Relaxed surfaces of Li2TiO3 (C2/m)

Miller indices refer to the conventional cell with roughly a = 5.1 Å, b = 8.8 Å, c = 5.1 Å, beta = 109.5°. A slab's termination, or an adsorbate's site, needn't be the most stable one. Unless it was free, the lattice is the bulk crystal's, which may come from another functional.

A (10-1) slab (20 Li, 30 O and 10 Ti atoms), relaxed in r2SCAN:
60
Lattice="5.8231 0 0 0 8.7333 0 0 0 23.2233" pbc="T T F"
O 4.065 4.367 7.191
O 1.58 1.595 7.276
O 1.58 7.139 7.276
Li 0.305 0 7.387
Li 2.904 0 7.41
Li 5.819 2.959 7.433
Li 5.819 5.774 7.433
O 1.503 4.367 7.545
O 4.314 1.608 7.601
Ti 2.798 2.893 7.593
Ti 2.798 5.84 7.593
O 4.314 7.125 7.601
O 2.945 2.833 9.443
O 2.945 5.9 9.443
O 5.73 0 9.464
Ti 4.418 1.447 9.476
Ti 4.418 7.287 9.476
O 3.083 0 9.573
Li 1.487 1.389 9.589
O 5.771 2.822 9.648
Li 1.363 4.367 9.565
Li 4.348 4.367 9.599
O 5.771 5.911 9.648
Li 1.487 7.345 9.589
O 4.419 1.554 11.487
O 4.419 7.179 11.487
Li 2.903 0 11.612
Li 5.815 0 11.612
Ti 5.815 2.884 11.612
Li 2.903 2.964 11.612
O 1.31 4.367 11.574
O 4.497 4.367 11.65
Li 2.903 5.77 11.612
Ti 5.815 5.849 11.612
O 1.387 1.554 11.736
O 1.387 7.179 11.736
Li 4.319 1.389 13.634
O 0.035 2.822 13.576
Li 1.459 4.367 13.624
O 0.035 5.911 13.576
Li 4.319 7.345 13.634
O 2.724 0 13.65
Ti 1.388 1.447 13.748
Li 4.444 4.367 13.658
Ti 1.388 7.287 13.748
O 0.076 0 13.76
O 2.862 2.833 13.78
O 2.862 5.9 13.78
O 1.493 1.608 15.622
Ti 3.009 2.893 15.63
Ti 3.009 5.84 15.63
O 1.493 7.125 15.622
O 4.304 4.367 15.678
Li 2.903 0 15.814
Li 5.502 0 15.836
Li 5.81 2.959 15.79
Li 5.81 5.774 15.79
O 4.226 1.595 15.947
O 4.226 7.139 15.947
O 1.742 4.367 16.033

A (131) slab (20 Li, 30 O and 10 Ti atoms), relaxed in r2SCAN:
60
Lattice="6.5173 0 0 -2.6492 7.8584 0 0 0 23.1489" pbc="T T F"
O 0.387 4.732 7.235
O 1.989 0.464 7.265
O 3.388 3.361 7.345
Li 3.821 1.358 7.424
Li 1.421 2.544 7.386
Li -2.616 7.795 7.416
Li 2.503 5.174 7.457
O -1.906 5.856 7.497
O -0.648 2.135 7.576
Ti 5.093 3.979 7.584
Ti -0.115 6.622 7.58
O 1.808 7.111 7.591
O 5.206 3.86 9.425
O 0.004 6.626 9.44
O 6.399 0.077 9.478
O 4.062 1.241 9.542
Ti -0.619 1.95 9.452
Li 3.184 3.25 9.468
Li 0.639 4.583 9.516
Ti 1.953 7.227 9.487
Li 1.993 0.688 9.559
O 1.23 2.553 9.597
O 2.557 5.359 9.622
Li -1.977 5.922 9.605
O -0.577 2.06 11.462
O 3.099 3.366 11.544
O 1.911 7.095 11.463
Li 6.51 0.016 11.574
Li 3.945 1.345 11.585
Ti 1.288 2.634 11.589
Li 5.185 3.945 11.574
O 0.755 4.524 11.605
Ti 2.566 5.257 11.56
Li -0.091 6.545 11.564
O 1.943 0.795 11.686
O 4.43 5.831 11.687
Li 5.83 1.968 13.544
O 1.297 2.531 13.527
Li 3.214 3.308 13.633
O 2.623 5.337 13.551
O -0.208 6.65 13.607
Li 1.86 7.202 13.59
Ti 1.9 0.664 13.662
O 3.85 1.265 13.709
O -1.353 4.03 13.724
Li 0.67 4.64 13.68
Ti 4.473 5.941 13.697
O -2.545 7.813 13.671
O 2.046 0.779 15.558
Ti 3.968 1.269 15.569
Ti -1.24 3.912 15.564
O 4.501 5.755 15.573
Li 6.47 0.095 15.733
O 5.76 2.034 15.652
Li 1.351 2.716 15.692
Li 0.033 6.532 15.725
O 0.466 4.529 15.804
Li 2.432 5.346 15.762
O 3.467 3.159 15.914
O 1.865 7.427 15.884

A (021) slab (32 Li, 48 O and 16 Ti atoms), relaxed in r2SCAN:
96
Lattice="6.5173 0 0 1.2566 10.0453 0 0 0 27.5835" pbc="T T F"
Li 1.452 0.975 7.493
O 3.272 1.489 7.787
O 3.984 6.519 7.809
Li 5.237 2.163 8.126
Li 5.926 7.161 8.088
O 0.744 2.583 8.151
O 1.321 7.665 8.192
Ti 3.024 7.976 8.555
Ti 2.462 3.027 8.655
O 4.412 3.76 8.685
O 5.096 8.786 8.689
O 2.711 9.856 9.031
Li 6.565 4.208 9.099
Li 7.165 9.213 9.132
O 2.086 4.795 9.249
Ti 3.36 0.347 9.336
Ti 3.943 5.424 9.302
O 5.155 0.95 9.785
O 5.783 5.945 9.806
Li 1.23 6.532 9.949
Li 0.583 1.572 10.01
O 2.572 2.193 10.235
O 3.186 7.219 10.193
Li 4.514 2.851 10.626
Li 5.142 7.867 10.591
O 6.476 3.514 10.99
O 7.118 8.551 10.998
Li 1.984 4.135 11.224
Li 2.606 9.111 11.212
O 3.956 4.756 11.309
O 4.575 9.774 11.26
Ti 5.151 0.218 11.695
Ti 5.746 5.241 11.658
O 0.485 0.892 11.91
O 1.124 5.921 11.925
Li 2.565 1.412 12.151
Li 3.197 6.436 12.156
O 4.66 1.933 12.442
O 5.29 6.959 12.435
Ti 6.504 2.619 12.688
Ti 7.143 7.605 12.668
O 1.833 3.105 13.05
O 2.467 8.125 13.049
Li 3.833 3.781 13.224
Li 4.458 8.791 13.226
O 5.821 4.333 13.376
O 6.433 9.366 13.369
Li 1.243 4.998 13.795
Li 1.884 10.019 13.788
O 2.567 0.639 14.208
O 3.212 5.651 14.215
Li 4.555 1.192 14.36
Li 5.186 6.226 14.357
O 6.555 1.867 14.534
O 7.178 6.892 14.534
Ti 1.884 2.353 14.896
Ti 2.501 7.413 14.915
O 3.728 3.039 15.141
O 4.354 8.059 15.148
Li 5.822 3.561 15.433
Li 6.447 8.582 15.427
O 1.386 4.08 15.673
O 2.003 9.097 15.659
Ti 3.237 4.754 15.889
Ti 3.899 9.776 15.926
O 4.431 0.216 16.274
O 5.07 5.244 16.324
Li 6.404 0.837 16.359
Li 7.039 5.906 16.372
O 1.912 1.458 16.594
O 2.527 6.467 16.585
Li 3.873 2.121 16.958
Li 4.503 7.151 16.993
O 5.816 2.78 17.349
O 6.458 7.798 17.39
Li 1.287 3.4 17.574
Li 1.897 8.485 17.635
O 3.232 4.022 17.799
O 3.861 9.072 17.778
Ti 5.028 4.625 18.248
O 6.302 0.177 18.334
Ti 5.701 9.593 18.281
Li 1.823 0.764 18.485
Li 2.479 5.804 18.451
O 6.933 5.161 18.553
O 3.976 1.212 18.899
Ti 5.925 1.945 18.929
O 4.548 6.231 18.894
Ti 6.62 7.041 19.028
O 1.126 2.389 19.433
O 1.806 7.352 19.391
Li 3.151 2.809 19.457
Li 3.719 7.857 19.496
O 5.116 3.483 19.797
O 5.66 8.498 19.775
Li 6.935 3.997 20.091

A (11-1) slab (24 Li, 36 O and 12 Ti atoms), relaxed in r2SCAN:
72
Lattice="5.8231 0 0 2.9032 9.6677 0 0 0 25.9371" pbc="T T F"
Li 4.291 4.534 7.532
Li 2.988 9.076 7.523
O 4.39 7.936 7.823
O 3.073 3.205 7.901
O 5.747 3.39 8.16
O 7.256 8.179 8.157
Li 1.511 2.259 8.58
Ti 5.726 7.178 8.677
Ti 4.284 2.279 8.781
Li 2.905 6.923 8.804
O 5.67 0.751 8.954
O 4.516 5.651 9.168
O 7.166 5.706 9.185
O 3.05 0.877 9.34
Ti 5.965 4.437 9.727
Ti 7.306 9.26 9.761
Li 2.943 4.456 9.875
Li 4.394 9.383 9.895
O 5.8 7.972 10.323
O 4.409 3.1 10.401
O 1.422 3.211 10.532
O 2.856 8.05 10.533
Li 4.374 6.532 11.148
Li 7.265 6.613 11.133
Li 2.888 1.734 11.161
Li 5.821 1.823 11.196
O 4.434 0.321 11.625
O 5.877 5.155 11.625
O 1.395 0.431 11.864
O 2.858 5.254 11.867
Li 4.35 3.909 12.315
Ti 1.409 4.005 12.333
Ti 2.878 8.82 12.31
Li 5.802 8.76 12.351
O 2.758 2.642 12.949
O 4.223 7.47 12.93
O 5.939 2.699 13.007
O 7.403 7.527 12.989
Ti 1.46 1.349 13.627
Li 4.359 1.409 13.586
Ti 2.929 6.164 13.604
Li 5.811 6.26 13.622
O 0.04 0.07 14.073
O 1.48 4.915 14.07
O 2.824 0.18 14.312
O 4.284 5.014 14.312
Li 4.34 8.346 14.741
Li 2.896 3.556 14.805
Li 5.788 3.637 14.789
Li 7.273 8.435 14.776
O 1.482 2.119 15.404
O 2.917 6.958 15.405
O 5.752 7.069 15.536
O 4.362 2.197 15.614
Li 5.768 0.786 16.042
Li 7.218 5.713 16.062
Ti 2.856 0.909 16.176
Ti 4.196 5.732 16.21
O 7.112 9.292 16.598
O 2.996 4.463 16.752
O 5.645 4.518 16.77
O 4.491 9.418 16.984
Li 1.433 3.246 17.133
Ti 5.878 7.89 17.156
Ti 4.436 2.991 17.26
Li 2.827 7.91 17.357
O 2.905 1.99 17.78
O 4.415 6.779 17.777
O 7.089 6.964 18.036
O 5.771 2.233 18.115
Li 1.35 1.093 18.414
Li 5.87 5.635 18.405
